Relaxed structures from a DFT study of these cases:
- a 2-atom Ni cluster on monolayer h-BN
- a single Ni adatom on monolayer h-BN
- a 3-atom Ni cluster on monolayer h-BN
- a 4-atom Ni cluster on monolayer h-BN
- a 5-atom Ni cluster on monolayer h-BN
- a 6-atom Ni cluster on monolayer h-BN

They can include metastable forms and reference structures, such as a clean host or a free molecule. Learned potentials proposed many of the starting structures, and made any amorphous part.

A slab (B25N25Ni3, net moment 2 μB), relaxed in PBEsol:
53
Lattice="12.5185 0 0 6.2592 10.8413 0 0 0 18.5311" pbc="T T F"
B 5.005 0.001 1.945
N 3.755 0.723 1.939
N 6.255 0.725 1.945
B 3.755 2.166 1.946
B 6.258 2.168 1.944
N 5.007 2.886 1.945
B 0.008 0.004 2.013
B 2.505 0.001 1.953
B 7.503 0.006 1.985
B 10.01 0.028 2.038
N 1.256 0.726 1.963
N 8.754 0.733 1.987
N 11.272 0.731 2.026
B 1.252 2.168 1.966
B 8.76 2.174 1.973
B 11.268 2.173 1.997
N 2.503 2.888 1.959
N 7.51 2.89 1.956
N 10.015 2.893 1.982
N 12.519 2.892 1.983
B 2.504 4.328 2.001
B 5.009 4.327 1.984
B 7.514 4.332 1.972
B 10.015 4.336 1.982
B 12.515 4.333 1.993
N 3.756 5.043 2.033
N 6.263 5.046 1.985
N 8.764 5.058 1.981
N 11.266 5.059 1.989
N 13.768 5.053 2.012
B 6.281 6.487 2.036
B 8.768 6.503 1.995
B 11.262 6.504 1.992
B 13.749 6.493 2.039
N 5.024 7.214 2.049
N 7.521 7.228 2.024
N 10.016 7.228 1.981
N 12.511 7.229 2.012
B 7.519 8.678 2.012
B 10.015 8.674 1.965
B 12.511 8.677 2
N 8.768 9.398 1.962
N 11.264 9.397 1.958
N 13.756 9.404 2.032
N 15.007 7.219 2.099
N 6.277 9.406 2.054
N 16.271 9.417 2.053
B 3.759 6.482 2.159
B 5.025 8.683 2.215
B 15.003 8.687 2.159
Ni 5.012 7.344 4.023
Ni 16.372 9.346 4.029
Ni 15.322 7.402 4.135

A slab (B25N25Ni3, net moment 2 μB), relaxed in rev-vdW-DF2:
53
Lattice="12.5465 0 0 6.2732 10.8656 0 0 0 18.5725" pbc="T T F"
B 0.005 0.004 2.024
B 2.51 0 1.992
B 5.016 -0.001 1.979
B 7.522 0.001 1.999
B 10.038 0.025 2.025
N 1.257 0.726 1.993
N 3.763 0.724 1.977
N 6.27 0.726 1.973
N 8.777 0.732 2.001
N 11.298 0.733 2.008
B 1.255 2.174 1.983
B 3.763 2.171 1.975
B 6.273 2.172 1.973
B 8.782 2.178 1.989
B 11.295 2.179 1.992
N 2.509 2.895 1.976
N 5.018 2.894 1.973
N 7.527 2.897 1.977
N 10.038 2.9 1.987
N 12.548 2.9 1.985
B 2.506 4.341 1.989
B 5.018 4.339 1.995
B 7.532 4.342 1.989
B 10.04 4.347 1.986
B 12.547 4.347 1.986
N 3.763 5.059 2.011
N 6.276 5.062 2.004
N 8.784 5.07 1.991
N 11.293 5.071 1.985
N 13.8 5.068 1.988
B 8.789 6.518 2.003
B 11.293 6.519 1.991
B 13.798 6.516 1.996
N 7.534 7.243 2.029
N 10.039 7.243 1.993
N 12.545 7.243 1.996
N 15.05 7.236 2.012
B 7.532 8.696 2.036
B 10.037 8.692 1.992
B 12.541 8.693 2.002
N 8.784 9.417 2
N 11.288 9.418 1.985
N 13.789 9.421 2.025
N 16.304 9.434 2.029
B 6.294 6.504 2.05
B 16.293 6.503 2.08
N 5.028 7.229 2.112
B 15.039 8.687 2.105
N 6.283 9.424 2.068
B 5.027 8.707 2.181
Ni 16.192 9.229 3.991
Ni 4.852 7.337 4.114
Ni 16.351 8.038 5.911

A slab (B25N25Ni3, net moment 2 μB), relaxed in PBEsol:
53
Lattice="12.5185 0 0 6.2592 10.8413 0 0 0 18.5311" pbc="T T F"
B 0 0 1.981
B 2.498 0.003 2.011
B 10.021 0 1.996
N 1.25 0.724 1.981
N 3.744 0.73 2.041
N 6.266 0.741 2.009
N 8.776 0.728 2.019
N 11.27 0.724 1.979
B 1.251 2.169 1.978
B 3.75 2.171 2.01
B 6.26 2.195 2.023
B 8.77 2.171 2.002
B 11.269 2.168 1.977
N 2.502 2.893 1.981
N 5.002 2.9 2.007
N 7.518 2.899 2.011
N 10.018 2.892 1.981
N 12.519 2.89 1.973
B 2.504 4.337 1.981
B 5.005 4.343 1.998
B 7.512 4.343 2.002
B 10.016 4.336 1.985
B 12.52 4.334 1.977
N 3.754 5.061 1.988
N 6.259 5.061 1.999
N 8.764 5.059 1.996
N 11.267 5.055 1.982
N 13.771 5.056 1.98
B 6.257 6.506 1.995
B 8.758 6.501 2.003
B 11.268 6.497 2.003
B 13.774 6.499 1.998
B 16.273 6.506 1.989
N 5.007 7.228 1.989
N 7.509 7.227 2
N 10.011 7.218 2.013
N 12.521 7.214 2.021
N 15.023 7.225 1.992
B 5.006 8.673 1.989
B 7.504 8.672 1.999
B 9.992 8.659 2.025
B 15.027 8.67 1.994
N 6.257 9.396 1.988
N 8.753 9.396 2.009
N 11.255 9.381 2.011
N 13.78 9.39 2.001
N 16.277 9.396 1.991
B 12.534 8.659 2.083
B 13.79 10.835 2.081
B 4.995 0.007 2.151
Ni 6.317 0.533 3.948
Ni 11.463 9.443 3.951
Ni 12.427 10.176 5.797

A slab (B25N25Ni3, net moment 2 μB), relaxed in rev-vdW-DF2:
53
Lattice="12.5465 0 0 6.2732 10.8656 0 0 0 18.5725" pbc="T T F"
B 0 0 1.984
B 2.504 0.003 2.018
B 10.043 0 1.995
N 1.253 0.725 1.987
N 8.794 0.729 2.013
N 11.295 0.725 1.98
B 1.254 2.174 1.984
B 3.759 2.176 2.018
B 6.274 2.199 2.036
B 8.789 2.175 2
B 11.294 2.173 1.978
N 2.508 2.899 1.987
N 5.014 2.905 2.014
N 7.534 2.905 2.011
N 10.04 2.899 1.981
N 12.547 2.897 1.976
B 2.509 4.346 1.985
B 10.038 4.346 1.984
B 12.548 4.344 1.978
B 5.016 4.352 2.002
B 7.529 4.352 2.002
N 3.763 5.072 1.991
N 6.273 5.072 2.002
N 8.783 5.07 1.994
N 11.292 5.068 1.981
N 13.802 5.067 1.981
B 3.763 6.52 1.992
B 6.271 6.521 1.998
B 8.778 6.516 2.002
B 11.293 6.513 2
B 13.804 6.514 1.995
N 5.018 7.244 1.993
N 7.526 7.243 2.001
N 10.034 7.235 2.011
N 12.549 7.232 2.014
N 15.057 7.242 1.993
B 5.018 8.692 1.991
B 7.522 8.692 2.001
B 10.015 8.679 2.036
B 15.06 8.69 1.996
N 6.271 9.417 1.991
N 8.774 9.417 2.014
N 13.809 9.412 2.007
N 16.313 9.417 1.992
N 3.754 0.73 2.051
N 6.281 0.74 2.058
B 12.562 8.678 2.081
N 11.282 9.402 2.058
B 13.822 10.859 2.08
B 5.005 0.008 2.172
Ni 6.307 0.558 4.041
Ni 11.456 9.469 4.043
Ni 12.399 10.232 5.92

A slab (B25N25Ni4, net moment 2 μB), relaxed in r2SCAN+rVV10:
54
Lattice="12.4975 0 0 6.2488 10.8232 0 0 0 18.5" pbc="T T F"
B 10 0.001 1.941
B 12.496 0.001 1.94
N 1.246 0.724 1.947
N 8.752 0.724 1.948
N 11.248 0.722 1.929
B 1.249 2.164 1.947
B 8.749 2.164 1.948
B 11.248 2.162 1.941
N 9.998 2.882 1.948
N 12.498 2.882 1.947
B 4.999 8.66 1.945
N 6.245 9.382 1.946
N 16.25 9.382 1.946
B 2.492 0.003 1.999
B 4.999 0.026 2.034
B 7.507 0.003 1.999
N 3.744 0.729 1.999
N 6.255 0.729 2.001
B 3.748 2.169 1.971
B 6.25 2.169 1.971
N 2.499 2.886 1.956
N 4.999 2.887 1.964
N 7.499 2.886 1.957
B 2.503 4.325 1.97
B 4.999 4.329 1.959
B 7.496 4.325 1.971
B 9.999 4.321 2
B 12.497 4.321 1.999
N 8.745 5.042 2.001
N 13.751 5.042 1.999
N 3.75 5.05 1.962
N 6.248 5.05 1.963
B 3.754 6.493 1.968
B 6.244 6.493 1.968
B 8.726 6.481 2.033
B 13.77 6.481 2.031
N 4.999 7.216 1.954
N 7.489 7.217 1.997
N 15.007 7.217 1.996
B 7.492 8.664 1.997
B 15.004 8.664 1.997
N 11.248 5.032 2.053
N 9.978 7.204 2.099
N 12.518 7.204 2.097
N 8.733 9.389 2.05
N 11.248 9.403 2.102
N 13.763 9.389 2.051
B 11.248 6.47 2.221
B 9.977 8.67 2.217
B 12.519 8.67 2.219
Ni 10.099 7.268 4.098
Ni 12.406 7.267 4.096
Ni 11.248 9.256 4.103
Ni 11.253 7.925 5.914

A slab (B25N25Ni4, net moment 4 μB), relaxed in r2SCAN+rVV10:
54
Lattice="12.4975 0 0 6.2488 10.8232 0 0 0 18.5" pbc="T T F"
B 9.997 0 1.965
B 12.492 0 2.001
N 1.244 0.722 2.034
N 6.253 0.719 1.961
N 8.749 0.722 1.952
N 11.246 0.722 1.974
B 8.753 2.164 1.964
B 11.248 2.165 1.964
B 13.743 2.17 2.019
N 7.506 2.89 1.991
N 10 2.887 1.953
N 12.495 2.887 1.969
B 7.504 4.331 1.993
B 10 4.329 1.958
B 12.497 4.33 1.963
B 14.99 4.33 2.018
N 3.746 5.055 2.031
N 6.254 5.057 2.014
N 8.75 5.052 1.967
N 11.248 5.051 1.952
N 13.745 5.053 1.968
B 6.25 6.5 1.996
B 8.749 6.494 1.973
B 11.249 6.492 1.958
B 13.747 6.494 1.965
B 16.244 6.499 2
N 4.999 7.217 1.994
N 7.498 7.216 1.982
N 9.998 7.213 1.967
N 12.498 7.214 1.954
N 14.996 7.217 1.974
B 7.494 8.655 1.997
B 9.999 8.653 1.994
B 12.501 8.655 1.965
B 14.996 8.659 1.965
B 17.494 8.66 1.986
N 6.247 9.38 1.995
N 8.745 9.372 2.015
N 11.249 9.372 1.991
N 13.748 9.379 1.953
N 16.246 9.38 1.969
B 13.75 10.822 1.95
N 3.744 0.701 2.138
B 6.27 2.159 2.068
N 2.49 2.892 2.053
N 5.014 2.901 2.137
B 5.002 4.353 2.062
B 8.729 10.809 2.064
B 11.264 10.808 2.068
B 3.734 2.174 2.253
Ni 3.701 0.902 4.16
Ni 4.813 2.84 4.158
Ni 5.795 0.99 5.137
Ni 4.008 2.015 6.069

A slab (B25N25Ni4, net moment 2 μB), relaxed in r2SCAN+rVV10:
54
Lattice="12.4975 0 0 6.2488 10.8232 0 0 0 18.5" pbc="T T F"
B 0.001 0 1.958
B 2.494 0.003 1.985
B 10.004 0.004 1.986
N 1.248 0.723 1.957
N 3.741 0.73 1.999
N 6.249 0.73 2.015
N 8.756 0.729 2.001
N 11.251 0.723 1.958
B 1.25 2.165 1.957
B 3.748 2.17 1.975
B 6.248 2.17 1.982
B 8.75 2.169 1.975
B 11.248 2.164 1.958
N 2.499 2.886 1.96
N 4.999 2.889 1.969
N 7.499 2.888 1.969
N 9.999 2.885 1.959
N 12.498 2.883 1.956
B 2.503 4.326 1.974
B 5 4.33 1.962
B 7.498 4.329 1.963
B 9.995 4.325 1.974
B 12.497 4.322 1.984
N 3.751 5.049 1.968
N 8.747 5.049 1.969
N 11.245 5.04 1.999
N 13.75 5.04 1.997
N 6.249 5.051 1.957
B 3.754 6.492 1.981
B 6.249 6.493 1.963
B 8.744 6.491 1.982
N 5.001 7.215 1.969
N 7.497 7.215 1.969
N 9.99 7.211 2.014
N 15.005 7.211 2.013
B 5.004 8.658 1.975
B 7.493 8.657 1.975
N 6.248 9.381 1.96
N 8.737 9.383 2
N 16.257 9.384 2.001
B 4.993 0.02 2.057
B 7.504 0.02 2.059
B 11.233 6.479 2.057
B 13.762 6.479 2.055
N 12.498 7.191 2.091
B 9.978 8.654 2.058
B 15.017 8.653 2.058
N 11.227 9.393 2.094
N 13.769 9.392 2.095
B 12.497 8.658 2.311
Ni 12.497 7.318 4.111
Ni 11.343 9.319 4.115
Ni 13.654 9.32 4.116
Ni 12.498 8.649 5.924

A slab (B25N25Ni4, net moment 4 μB), relaxed in r2SCAN+rVV10:
54
Lattice="12.4975 0 0 6.2488 10.8232 0 0 0 18.5" pbc="T T F"
B 4.999 0.001 1.933
B 7.494 0.003 1.95
N 3.751 0.723 1.941
N 6.248 0.722 1.928
B 3.749 2.165 1.946
B 6.248 2.164 1.933
B 8.747 2.168 1.941
N 4.998 2.884 1.941
N 7.498 2.884 1.931
N 9.998 2.886 1.944
B 10.001 4.327 1.947
N 11.249 5.05 1.942
B 11.252 6.492 1.946
N 12.498 7.215 1.942
B 12.494 8.658 1.94
N 11.249 9.382 1.929
B 2.505 0.003 1.989
B 9.99 0.016 2.03
N 1.253 0.726 2.007
N 8.743 0.726 1.957
N 11.245 0.727 2.008
B 11.247 2.168 1.968
B 13.748 2.168 1.972
N 2.499 2.886 1.954
N 12.498 2.887 1.959
B 2.497 4.327 1.972
B 5 4.323 1.988
B 7.499 4.323 1.966
B 12.498 4.329 1.951
N 3.747 5.046 2.007
N 6.25 5.038 2.012
N 8.751 5.044 1.96
N 13.747 5.05 1.959
B 8.767 6.483 1.985
B 13.744 6.492 1.967
N 10.005 7.216 1.959
N 14.991 7.216 2.008
B 10.003 8.661 1.965
B 14.98 8.658 2.03
N 8.761 9.386 2.013
N 13.741 9.382 1.956
B 12.499 0.018 2.065
B 16.231 6.484 2.065
N 7.518 7.204 2.074
N 16.222 9.395 2.139
B 6.254 6.471 2.178
N 4.99 7.198 2.173
B 7.522 8.666 2.178
N 6.26 9.397 2.175
B 17.484 8.666 2.374
Ni 7.487 7.221 4.222
Ni 5.167 7.308 4.268
Ni 6.25 9.185 4.271
Ni 16.424 9.274 4.337

A slab (B25N25Ni4, net moment 2 μB), relaxed in r2SCAN+rVV10:
54
Lattice="12.4975 0 0 6.2488 10.8232 0 0 0 18.5" pbc="T T F"
B 2.502 0.001 1.948
B 4.997 0.001 1.935
N 3.749 0.722 1.928
N 6.245 0.723 1.928
B 3.749 2.162 1.934
B 6.248 2.164 1.926
N 4.999 2.882 1.928
N 7.498 2.886 1.937
B 0.009 0.003 2.01
B 7.491 0.005 1.973
B 9.994 0.026 2.023
N 1.254 0.725 1.958
N 8.74 0.73 1.968
N 11.253 0.729 2.015
B 1.25 2.165 1.961
B 8.746 2.169 1.956
B 11.249 2.169 1.988
N 2.499 2.883 1.952
N 9.998 2.887 1.972
N 12.498 2.887 1.979
B 2.5 4.321 2
B 5 4.32 1.972
B 7.501 4.325 1.956
B 9.997 4.329 1.977
B 12.494 4.326 1.996
N 3.749 5.034 2.028
N 6.252 5.04 1.967
N 8.749 5.05 1.972
N 13.744 5.044 2.022
N 11.246 5.05 1.993
B 6.269 6.478 2.022
B 8.753 6.493 1.988
B 11.243 6.492 1.996
N 7.508 7.216 2.015
N 9.999 7.216 1.979
N 12.49 7.216 2.022
B 7.506 8.664 2.01
B 9.998 8.659 1.962
B 12.491 8.663 2.001
N 8.753 9.382 1.958
N 11.245 9.381 1.953
N 13.733 9.389 2.029
B 13.725 6.481 2.057
N 5.018 7.203 2.063
N 14.979 7.205 2.13
N 6.267 9.391 2.055
N 16.245 9.403 2.065
B 3.756 6.469 2.185
B 5.018 8.669 2.224
B 14.978 8.677 2.187
Ni 4.99 7.287 4.056
Ni 15.222 7.345 4.138
Ni 16.305 9.334 4.059
Ni 16.41 8.028 5.906

A slab (B25N25Ni4, net moment 2 μB), relaxed in PBEsol:
54
Lattice="12.5185 0 0 6.2592 10.8413 0 0 0 18.5311" pbc="T T F"
B 5.008 0.001 1.932
N 3.76 0.725 1.915
N 6.258 0.723 1.933
B 1.254 2.174 1.939
B 3.756 2.168 1.91
B 6.258 2.167 1.932
N 2.505 2.89 1.914
N 5.007 2.886 1.915
N 12.519 2.893 1.949
B 2.5 4.332 1.939
N 13.769 5.058 1.949
B 2.512 0.006 1.964
B 7.505 0.003 1.978
B 12.524 0.026 2.035
N 1.26 0.732 1.964
N 8.754 0.731 2
N 11.264 0.735 2.013
B 8.761 2.173 1.974
B 11.267 2.175 1.977
N 7.51 2.888 1.951
N 10.014 2.891 1.976
B 5.006 4.327 1.963
B 7.512 4.327 1.999
B 10.019 4.333 1.993
B 12.519 4.336 1.956
N 3.751 5.047 1.964
N 6.26 5.039 2.024
N 8.767 5.048 2.026
N 11.268 5.059 1.981
B 11.272 6.503 1.993
B 13.764 6.501 1.977
B 16.254 6.487 2.035
N 10.026 7.229 2.027
N 12.518 7.228 1.977
N 15.01 7.224 2.014
B 10.023 8.677 1.999
B 12.513 8.673 1.974
N 8.781 9.406 2.024
N 11.269 9.398 1.952
N 13.759 9.399 2
B 10.007 0.025 2.068
B 8.79 6.489 2.077
N 4.994 7.207 2.07
N 7.53 7.217 2.103
B 14.997 8.668 2.068
N 6.27 9.418 2.07
N 16.248 9.411 2.132
B 6.256 6.478 2.169
B 7.533 8.69 2.169
B 17.524 8.674 2.31
Ni 7.414 7.286 4.037
Ni 5.121 7.287 4.073
Ni 6.266 9.271 4.073
Ni 16.487 9.274 4.103

A slab (B25N25Ni4, net moment 2 μB), relaxed in rev-vdW-DF2:
54
Lattice="12.5465 0 0 6.2732 10.8656 0 0 0 18.5725" pbc="T T F"
B 5.018 0.001 1.937
N 3.765 0.727 1.936
N 6.271 0.726 1.932
B 3.764 2.173 1.933
B 6.272 2.173 1.937
N 2.51 2.897 1.935
N 5.018 2.895 1.936
N 7.526 2.896 1.946
N 12.548 2.898 1.949
B 12.547 4.346 1.95
N 13.801 5.069 1.949
N 11.293 9.419 1.946
B 2.515 0.004 1.985
B 7.521 0.004 1.962
B 12.549 0.017 2.046
N 1.259 0.729 1.987
N 8.774 0.731 1.978
N 11.291 0.732 2.004
B 1.257 2.176 1.952
B 8.78 2.177 1.957
B 11.293 2.178 1.965
N 10.037 2.896 1.958
B 2.507 4.343 1.952
B 5.018 4.339 1.985
B 7.53 4.339 1.994
B 10.042 4.341 1.974
N 3.762 5.065 1.987
N 6.274 5.055 2.037
N 8.787 5.059 2.008
N 11.294 5.069 1.964
B 11.298 6.518 1.974
B 13.798 6.516 1.965
B 16.296 6.509 2.046
N 10.049 7.245 2.008
N 12.548 7.245 1.958
N 15.049 7.24 2.004
B 10.044 8.695 1.994
B 12.542 8.693 1.957
N 8.796 9.424 2.037
N 13.791 9.421 1.978
B 10.028 0.024 2.057
B 8.809 6.504 2.075
N 7.545 7.234 2.124
B 15.031 8.688 2.057
N 16.285 9.432 2.131
B 6.272 6.495 2.191
N 5.008 7.224 2.161
B 7.548 8.706 2.191
N 6.285 9.435 2.16
B 17.554 8.699 2.341
Ni 7.548 7.232 4.08
Ni 16.561 9.272 4.087
Ni 5.238 7.293 4.349
Ni 6.34 9.202 4.35

A slab (B25N25Ni4, net moment 2 μB), relaxed in PBEsol:
54
Lattice="12.5185 0 0 6.2592 10.8413 0 0 0 18.5311" pbc="T T F"
B 2.506 0.001 1.937
B 5.005 0.001 1.939
N 1.256 0.725 1.946
N 3.755 0.723 1.926
N 6.255 0.725 1.948
B 3.756 2.166 1.939
N 2.504 2.886 1.95
N 5.008 2.886 1.949
N 8.767 9.398 1.946
N 11.262 9.398 1.949
B 0.008 0.005 1.996
B 7.502 0.005 2
B 10.014 0.028 2.041
N 8.755 0.732 2.009
N 11.274 0.732 2.008
B 1.252 2.168 1.952
B 6.259 2.168 1.952
B 8.761 2.173 1.987
B 11.269 2.173 1.987
N 7.51 2.891 1.971
N 10.015 2.893 1.986
N 12.519 2.891 1.972
B 2.504 4.327 2.003
B 5.007 4.327 2.001
B 7.514 4.332 1.987
B 10.015 4.337 1.984
B 12.515 4.332 1.99
N 3.756 5.039 2.049
N 6.263 5.048 2.01
N 13.766 5.048 2.014
N 8.764 5.059 1.986
N 11.265 5.059 1.989
B 6.283 6.49 2.041
B 8.768 6.504 1.987
B 11.261 6.504 1.99
B 13.746 6.491 2.045
N 7.522 7.229 2.009
N 10.015 7.228 1.972
N 12.507 7.229 2.013
B 7.519 8.678 1.996
B 10.015 8.674 1.952
B 12.51 8.678 2.002
N 6.278 9.406 2.039
N 13.752 9.406 2.048
N 5.028 7.216 2.059
N 15.002 7.216 2.068
N 16.274 9.419 2.058
B 3.756 6.481 2.199
B 5.029 8.685 2.197
B 15.002 8.686 2.198
Ni 4.915 7.291 4.017
Ni 15.131 7.292 4.027
Ni 16.282 9.286 4.016
Ni 16.291 7.962 5.831

A slab (B25N25Ni4, net moment 2 μB), relaxed in rev-vdW-DF2:
54
Lattice="12.5465 0 0 6.2732 10.8656 0 0 0 18.5725" pbc="T T F"
B 2.511 0.001 1.946
B 5.017 0.001 1.944
N 3.764 0.724 1.934
N 6.27 0.727 1.949
B 3.764 2.171 1.945
B 6.273 2.173 1.949
N 5.019 2.893 1.95
B 0.007 0.004 2.002
B 7.52 0.004 1.999
B 10.037 0.027 2.05
N 1.258 0.726 1.954
N 8.777 0.732 2.003
N 11.297 0.732 2.009
B 1.255 2.173 1.957
B 8.781 2.178 1.977
B 11.293 2.178 1.983
N 2.509 2.893 1.955
N 7.527 2.897 1.961
N 10.037 2.899 1.978
N 12.547 2.897 1.971
B 2.51 4.337 2.005
B 5.019 4.338 2.001
B 7.531 4.342 1.977
B 10.037 4.346 1.977
B 12.543 4.342 1.988
N 6.277 5.062 2.003
N 8.784 5.07 1.977
N 11.291 5.07 1.985
N 13.798 5.061 2.014
B 6.297 6.505 2.05
B 8.787 6.518 1.982
B 11.287 6.519 1.986
B 13.779 6.506 2.05
N 7.537 7.244 2.007
N 10.037 7.244 1.969
N 12.536 7.245 2.012
B 7.535 8.696 2.002
B 10.037 8.693 1.955
B 12.539 8.697 2.003
N 6.288 9.425 2.047
N 8.786 9.418 1.954
N 11.288 9.419 1.953
N 3.764 5.052 2.053
N 5.039 7.233 2.118
N 15.037 7.233 2.101
N 13.785 9.426 2.051
N 16.311 9.439 2.115
B 3.764 6.495 2.216
B 5.041 8.705 2.213
B 15.034 8.704 2.213
Ni 4.907 7.289 4.121
Ni 15.126 7.285 4.101
Ni 16.291 9.3 4.119
Ni 16.273 7.95 5.943

A slab (B25N25Ni5, net moment 4 μB), relaxed in r2SCAN+rVV10:
55
Lattice="12.4975 0 0 6.2488 10.8232 0 0 0 18.5" pbc="T T F"
B 9.993 -0.001 1.95
N 6.257 0.716 1.942
N 8.749 0.721 1.925
B 8.752 2.164 1.931
N 9.997 2.887 1.918
B 9.998 4.33 1.921
N 8.751 5.052 1.938
N 11.244 5.053 1.915
B 11.247 6.494 1.929
N 9.999 7.213 1.944
N 12.496 7.217 1.933
B 12.499 8.655 1.944
N 13.747 9.38 1.934
B 13.751 10.821 1.929
N 11.24 0.722 1.964
B 6.273 2.156 2.007
B 11.242 2.168 1.951
N 7.508 2.888 1.961
N 12.484 2.893 1.976
B 7.506 4.333 1.981
B 12.489 4.334 1.956
N 6.263 5.06 2.035
N 13.735 5.059 1.988
B 6.255 6.497 2.008
B 8.75 6.493 1.955
B 13.741 6.497 1.965
B 16.246 6.518 2.015
N 5.002 7.221 2.009
N 7.501 7.215 1.976
N 14.993 7.222 1.978
B 7.499 8.652 2.006
B 9.998 8.65 1.986
B 14.994 8.663 1.957
B 17.494 8.66 1.995
N 6.246 9.375 2.009
N 8.748 9.366 2.029
N 11.25 9.373 1.975
N 16.245 9.38 1.965
B 11.265 10.81 2.011
B 18.724 10.812 2.01
N 1.231 0.708 2.075
N 3.761 0.698 2.124
B 13.725 2.173 2.12
N 2.489 2.89 2.065
N 5.025 2.885 2.092
B 14.979 4.343 2.124
N 3.751 5.072 2.075
B 5.022 4.342 2.173
B 8.747 10.799 2.161
B 3.757 2.164 2.271
Ni 1.32 0.83 4.149
Ni 4.847 2.889 4.137
Ni 3.676 4.872 4.118
Ni 2.504 2.821 4.151
Ni 3.62 0.87 4.268

A slab (B25N25Ni5, net moment 4 μB), relaxed in r2SCAN+rVV10:
55
Lattice="12.4975 0 0 6.2488 10.8232 0 0 0 18.5" pbc="T T F"
N 1.25 0.722 1.932
B 1.25 2.164 1.941
N 2.498 2.887 1.938
B 2.5 4.329 1.941
B 4.997 4.334 1.95
N 3.749 5.05 1.933
N 6.249 5.052 1.949
B 3.752 6.491 1.947
B 6.249 6.495 1.938
N 5 7.214 1.935
N 7.499 7.215 1.938
B 5 8.658 1.942
B 7.498 8.658 1.938
N 6.25 9.38 1.934
N 8.747 9.379 1.949
B 6.252 10.822 1.948
B 8.743 10.822 1.95
N 3.741 0.723 1.974
N 11.257 0.724 1.986
B 3.745 2.167 1.962
B 11.254 2.165 1.989
N 4.993 2.892 1.974
N 7.5 2.891 2.028
N 10.003 2.891 2.017
N 12.499 2.887 1.953
B 7.498 4.334 1.979
B 10 4.333 1.982
B 12.498 4.329 1.958
N 13.747 5.049 1.952
N 8.749 5.052 1.97
N 11.248 5.051 1.964
B 8.747 6.495 1.957
B 11.245 6.491 1.982
B 13.75 6.489 1.988
N 9.997 7.214 1.971
N 12.496 7.209 2.017
N 14.999 7.206 1.984
B 9.994 8.656 1.98
N 11.243 9.377 2.031
N 16.253 9.377 1.981
N 6.225 0.735 2.127
B 6.242 2.183 2.052
B 8.754 2.184 2.092
B 12.484 8.644 2.093
B 15.016 8.643 2.093
B 11.228 10.82 2.054
B 16.27 10.815 2.094
N 8.772 0.733 2.211
N 13.749 9.354 2.21
B 7.487 0.007 2.394
Ni 6.369 0.649 4.194
Ni 8.714 0.595 4.26
Ni 13.84 9.472 4.259
Ni 15.719 9.684 5.56
Ni 7.497 0 6.08

A slab (B25N25Ni5, net moment 4 μB), relaxed in r2SCAN+rVV10:
55
Lattice="12.4975 0 0 6.2488 10.8232 0 0 0 18.5" pbc="T T F"
N 6.257 0.715 1.937
N 8.749 0.721 1.924
B 8.753 2.165 1.93
N 9.997 2.888 1.92
B 9.997 4.331 1.921
N 8.751 5.053 1.936
N 11.243 5.054 1.913
B 11.246 6.494 1.926
N 9.998 7.214 1.943
N 12.496 7.216 1.928
B 12.5 8.655 1.941
N 13.748 9.379 1.93
B 13.752 10.82 1.926
B 9.993 0 1.951
N 11.24 0.722 1.968
B 6.273 2.156 1.998
B 11.241 2.168 1.954
N 7.509 2.888 1.955
N 12.484 2.892 1.979
B 7.506 4.333 1.978
B 12.488 4.334 1.955
N 6.262 5.059 2.034
N 13.735 5.059 1.984
B 6.255 6.496 2.012
B 8.75 6.493 1.956
B 13.741 6.498 1.961
B 16.246 6.518 2.017
N 5.002 7.22 2.014
N 7.5 7.215 1.981
N 14.993 7.221 1.976
B 7.498 8.652 2.014
B 9.998 8.651 1.989
B 14.995 8.663 1.956
B 17.494 8.66 2
N 6.246 9.375 2.016
N 8.748 9.366 2.038
N 11.25 9.373 1.974
N 16.245 9.38 1.966
B 11.266 10.81 2.01
B 18.724 10.812 2.016
N 1.231 0.709 2.083
N 3.762 0.699 2.127
B 13.725 2.173 2.12
N 2.487 2.891 2.07
N 5.024 2.884 2.071
B 14.978 4.343 2.113
N 3.749 5.072 2.079
B 5.021 4.339 2.168
B 8.747 10.8 2.171
B 3.759 2.166 2.27
Ni 4.854 2.876 4.113
Ni 3.696 4.858 4.135
Ni 1.33 0.826 4.157
Ni 2.507 2.82 4.185
Ni 3.628 0.871 4.266

A slab (B25N25Ni5, net moment 4 μB), relaxed in r2SCAN+rVV10:
55
Lattice="12.4975 0 0 6.2488 10.8232 0 0 0 18.5" pbc="T T F"
B 9.996 0.003 1.932
N 6.251 0.714 1.943
N 8.748 0.722 1.91
N 11.247 0.723 1.93
B 8.751 2.162 1.925
B 11.248 2.164 1.922
N 9.999 2.885 1.914
N 12.497 2.886 1.932
B 10.002 4.327 1.933
B 12.495 4.328 1.94
N 11.248 5.05 1.92
B 11.252 6.492 1.925
N 12.496 7.216 1.912
B 10.002 8.66 1.949
B 12.498 8.658 1.912
N 11.249 9.379 1.923
N 13.745 9.381 1.905
B 11.249 10.818 1.947
B 13.751 10.82 1.915
B 2.498 0.001 1.958
B 12.497 0.005 1.959
N 1.25 0.722 1.951
N 3.749 0.715 1.967
B 3.737 2.15 2.034
B 6.261 2.148 2.017
B 13.743 2.163 1.957
N 2.496 2.881 2.001
N 7.502 2.88 1.967
B 7.51 4.321 2.041
B 14.98 4.322 2.046
N 8.755 5.05 1.98
N 13.742 5.051 1.977
B 8.768 6.49 2.024
B 13.743 6.498 1.958
N 10.006 7.217 1.951
N 14.982 7.224 1.991
B 7.505 8.677 2.038
B 14.991 8.662 1.95
N 6.253 9.389 2.005
N 8.754 9.385 1.966
N 16.241 9.387 1.965
N 4.999 2.853 2.143
N 4.988 7.235 2.13
N 7.527 7.231 2.142
B 17.492 8.68 2.05
N 3.726 5.05 2.169
N 6.265 5.038 2.167
B 16.221 6.511 2.183
B 5 4.314 2.35
B 6.255 6.503 2.372
Ni 5.055 7.162 4.149
Ni 7.361 7.101 4.237
Ni 5.023 3.077 4.288
Ni 3.922 5.104 4.268
Ni 6.165 5.086 4.284
